Relaxed structures: F-43m InP(110) on Fddd SrN6(011)

2 cells of InP(110) on 1 of SrN6(011), with [001] along [100]; the film is strained by +3.7% and −1.6% in the plane and −1.2% along its normal. The learned potential PET-MAD placed the film on the substrate, for up to three pairs of terminations. DFT then relaxed up to 6 Å on each side of the interface, with the rest of the substrate held and the rest of the film rigid, and the same atoms of each slab alone.

The interface (22 In, 60 N, 22 P and 10 Sr atoms), relaxed in r2SCAN+rVV10:
114
Lattice="6.1049 0 0 0 8.1949 0 0 0 56" pbc="T T F"
N 0.572 3.419 7.06
N 0.952 7.518 7.073
N 1.555 2.915 7.411
N 6.076 7.008 7.421
N 2.568 2.421 7.779
N 5.063 6.509 7.784
Sr 4.594 3.967 8.55
Sr 3.034 8.065 8.548
N 5.193 1.387 9.038
N 2.432 5.483 9.033
N 6.103 0.883 9.567
N 1.526 4.977 9.567
N 0.909 0.357 10.083
N 0.618 4.448 10.085
N 3.942 3.553 11.098
N 3.687 7.644 11.094
N 3.053 3.008 11.626
N 4.577 7.102 11.625
N 2.164 2.49 12.183
N 5.467 6.588 12.183
Sr 0 4.051 12.648
Sr 1.526 8.148 12.648
N 5.467 1.514 13.114
N 2.164 5.611 13.114
N 4.579 0.981 13.672
N 3.053 5.079 13.672
N 3.69 0.425 14.207
N 3.941 4.522 14.207
N 0.638 3.595 15.187
N 0.889 7.692 15.187
N 1.526 3.038 15.722
N 0 7.136 15.722
N 2.415 2.506 16.28
N 5.216 6.604 16.28
Sr 4.579 4.066 16.746
Sr 3.053 8.164 16.746
N 5.216 1.529 17.211
N 2.415 5.627 17.211
N 0 0.997 17.77
N 1.526 5.094 17.77
N 0.889 0.44 18.304
N 0.638 4.538 18.304
N 3.941 3.611 19.285
N 3.69 7.708 19.285
N 3.053 3.054 19.819
N 4.579 7.151 19.819
N 2.164 2.522 20.378
N 5.467 6.619 20.378
Sr 0 4.082 20.843
Sr 1.526 8.179 20.843
N 2.181 5.647 21.237
N 5.477 1.55 21.377
N 3.053 5.126 21.819
N 4.575 1.017 21.905
N 3.676 0.466 22.412
N 3.925 4.577 22.376
N 0.676 3.796 23.376
N 0.967 7.666 23.415
N 1.542 3.181 23.873
N 0.025 7.16 23.896
N 2.408 2.59 24.393
N 5.189 6.68 24.399
Sr 4.562 4.147 24.892
Sr 3.073 0.072 25.02
N 5.292 1.602 25.03
N 2.468 5.697 25.476
N 0.037 1.205 25.727
N 1.52 5.237 25.972
N 0.567 4.737 26.442
N 0.849 0.793 26.475
P 4.19 3.074 27.995
P 4.221 7.245 27.978
In 5.564 5.144 28.479
In 5.637 1.056 28.556
In 2.807 3.127 30.13
In 2.828 7.22 30.119
P 1.287 5.18 30.223
P 1.315 1.071 30.302
P 4.313 3.133 32.24
P 4.313 7.213 32.242
In 5.832 1.075 32.316
In 5.86 5.174 32.29
P 1.287 1.076 34.327
In 2.816 3.124 34.327
P 1.287 5.173 34.327
In 2.816 7.221 34.327
In 5.868 1.075 36.384
P 4.339 3.125 36.383
In 5.868 5.173 36.384
P 4.339 7.222 36.383
P 1.287 1.076 38.44
In 2.816 3.124 38.44
P 1.287 5.173 38.44
In 2.816 7.221 38.44
In 5.868 1.075 40.497
P 4.339 3.125 40.496
In 5.868 5.173 40.497
P 4.339 7.222 40.496
P 1.287 1.076 42.553
In 2.816 3.124 42.553
P 1.287 5.173 42.553
In 2.816 7.221 42.553
In 5.848 1.08 44.57
P 4.311 3.128 44.631
In 5.848 5.177 44.57
P 4.311 7.225 44.631
P 1.284 1.079 46.645
P 1.284 5.177 46.645
In 2.802 3.128 46.741
In 2.802 7.226 46.741
In 5.451 1.081 48.246
In 5.451 5.178 48.246
P 4.188 3.128 48.913
P 4.188 7.226 48.913

The strained slab of F-43m InP(110) alone (22 In and 22 P atoms), relaxed in r2SCAN+rVV10:
44
Lattice="6.1049 0 0 0 8.1949 0 0 0 34.56" pbc="T T F"
P 4.176 3.136 6.79
P 4.177 7.233 6.79
In 5.443 1.087 7.467
In 5.444 5.184 7.467
In 2.811 3.135 8.963
In 2.811 7.232 8.963
P 1.285 1.086 9.07
P 1.285 5.183 9.07
In 5.848 1.086 11.14
P 4.309 3.134 11.086
In 5.848 5.183 11.14
P 4.309 7.232 11.086
P 1.286 1.084 13.166
In 2.815 3.132 13.167
P 1.286 5.182 13.166
In 2.815 7.229 13.167
In 5.868 1.083 15.223
P 4.339 3.133 15.223
In 5.868 5.181 15.223
P 4.339 7.23 15.223
P 1.286 1.084 17.279
In 2.815 3.132 17.28
P 1.286 5.182 17.279
In 2.815 7.229 17.28
In 5.868 1.083 19.336
P 4.339 3.133 19.336
In 5.868 5.181 19.336
P 4.339 7.23 19.336
P 1.286 1.084 21.392
In 2.815 3.132 21.393
P 1.286 5.182 21.392
In 2.815 7.229 21.393
In 5.848 1.088 23.41
In 5.848 5.185 23.41
P 4.31 3.136 23.471
P 4.31 7.234 23.471
P 1.283 1.087 25.484
P 1.283 5.185 25.484
In 2.801 3.136 25.58
In 2.801 7.234 25.58
In 5.45 1.089 27.086
In 5.45 5.186 27.086
P 4.187 3.136 27.753
P 4.187 7.234 27.753
